Relaxed structures: Pm-3m TmAu(110) on Fm-3m TiN(100)

3 cells of TmAu(110) on 6 of TiN(100), with [1-11] along [011]; the film is strained by +4.4% and −1.5% in the plane and −1.4% along its normal. The learned potential PET-MAD placed the film on the substrate, for up to three pairs of terminations. DFT then relaxed up to 6 Å on each side of the interface, with the rest of the substrate held and the rest of the film rigid, and the same atoms of each slab alone.

The interface (15 Au, 36 N, 36 Ti and 15 Tm atoms), relaxed in r2SCAN+rVV10:
102
Lattice="5.9858 0 0 0 8.9787 0 0 0 38.4" pbc="T T F"
N 0.001 0 7.524
N 2.994 0 7.524
N 0.001 2.993 7.524
N 2.994 2.993 7.524
N 0.001 5.985 7.524
N 2.994 5.985 7.524
Ti 1.496 1.494 7.707
Ti 4.489 1.494 7.707
Ti 1.496 4.487 7.707
Ti 4.489 4.487 7.707
Ti 1.496 7.48 7.707
Ti 4.489 7.48 7.707
N 1.496 1.495 9.688
N 4.489 1.495 9.688
Ti 2.991 2.991 9.708
Ti 5.984 2.991 9.708
N 1.496 4.488 9.688
N 4.489 4.488 9.688
Ti 2.991 5.984 9.708
Ti 5.984 5.984 9.708
N 1.496 7.481 9.688
N 4.489 7.481 9.688
Ti 2.991 8.977 9.708
Ti 5.984 8.977 9.708
Ti 1.494 1.496 11.788
Ti 4.487 1.496 11.788
N -0.001 2.992 11.818
N 2.992 2.992 11.818
Ti 1.494 4.489 11.788
Ti 4.487 4.489 11.788
N -0.001 5.984 11.818
N 2.992 5.984 11.818
Ti 1.494 7.482 11.788
Ti 4.487 7.482 11.788
N -0.001 8.977 11.818
N 2.992 8.977 11.818
Ti 0.006 0.002 13.937
N 1.495 1.501 13.904
N 4.487 1.489 13.896
Ti 2.998 2.993 13.935
Ti 5.977 2.986 13.934
N 1.494 4.488 13.886
N 4.487 4.489 13.897
Ti 2.996 5.991 13.934
Ti 5.979 5.983 13.935
N 1.493 7.477 13.903
N 4.488 7.488 13.895
Ti 2.982 8.976 13.937
N 0 0.004 16.041
Ti 1.508 1.492 16.043
Ti 4.483 1.502 16.009
N 0.003 2.99 16.047
N 2.994 2.993 16.022
Ti 1.494 4.489 15.98
Ti 4.489 4.488 16.027
N 2.987 5.988 16.045
N 5.981 5.984 16.026
Ti 1.48 7.486 16.041
Ti 4.493 7.476 16.002
N 2.988 8.974 16.034
Ti 2.986 3.047 18.017
N 1.495 4.489 18.036
Ti 0.001 5.944 18.023
Ti 5.939 0.061 18.067
N 4.47 1.481 18.127
Ti 0.033 2.974 18.079
Ti 2.963 5.998 18.073
N 4.497 7.494 18.107
Ti 3.03 8.91 18.054
N 1.549 1.517 18.244
N 4.491 4.49 18.278
N 1.446 7.463 18.252
Tm 2.265 1.535 20.567
Au 1.529 4.484 20.636
Tm 4.518 4.492 20.609
Tm 0.875 7.445 20.585
Au 5.327 1.505 20.809
Au 3.8 7.503 20.758
Au 3.566 2.881 23.029
Tm 0.536 3.032 23.024
Tm 2.582 5.956 23.021
Au 5.545 6.09 23.016
Au 1.537 0.023 23.097
Tm 4.537 8.97 23.067
Tm 2.552 1.497 25.449
Au 5.545 1.497 25.449
Au 1.554 4.49 25.449
Tm 4.547 4.49 25.449
Tm 0.557 7.483 25.449
Au 3.55 7.483 25.449
Tm 4.545 -0.001 27.969
Tm 0.555 2.992 27.969
Tm 2.55 5.985 27.969
Au 3.548 2.991 28.15
Au 5.543 5.984 28.15
Au 1.553 8.977 28.15
Au 5.539 1.498 30.311
Au 1.548 4.491 30.311
Au 3.544 7.484 30.311
Tm 2.546 1.498 30.602
Tm 4.542 4.491 30.602
Tm 0.551 7.484 30.602

The strained slab of Pm-3m TmAu(110) alone (15 Au and 15 Tm atoms), relaxed in r2SCAN+rVV10:
30
Lattice="5.9858 0 0 0 8.9787 0 0 0 24" pbc="T T F"
Tm 2.558 1.508 7.113
Tm 4.554 4.5 7.112
Tm 0.563 7.494 7.112
Au 5.551 1.508 7.325
Au 1.56 4.501 7.325
Au 3.556 7.494 7.326
Au 1.561 0.011 9.506
Au 3.557 3.008 9.506
Au 5.552 5.997 9.506
Tm 4.554 0.011 9.589
Tm 0.564 3.004 9.589
Tm 2.559 5.997 9.589
Tm 2.56 1.506 11.986
Au 5.553 1.506 11.986
Au 1.562 4.499 11.986
Tm 4.555 4.499 11.986
Tm 0.565 7.492 11.986
Au 3.558 7.492 11.986
Tm 4.553 0.009 14.506
Tm 0.562 3.002 14.506
Tm 2.558 5.995 14.506
Au 1.561 0.007 14.687
Au 3.556 3 14.687
Au 5.551 5.993 14.687
Au 5.547 1.508 16.848
Au 1.556 4.501 16.848
Au 3.552 7.494 16.848
Tm 2.554 1.507 17.139
Tm 4.55 4.5 17.139
Tm 0.559 7.493 17.139
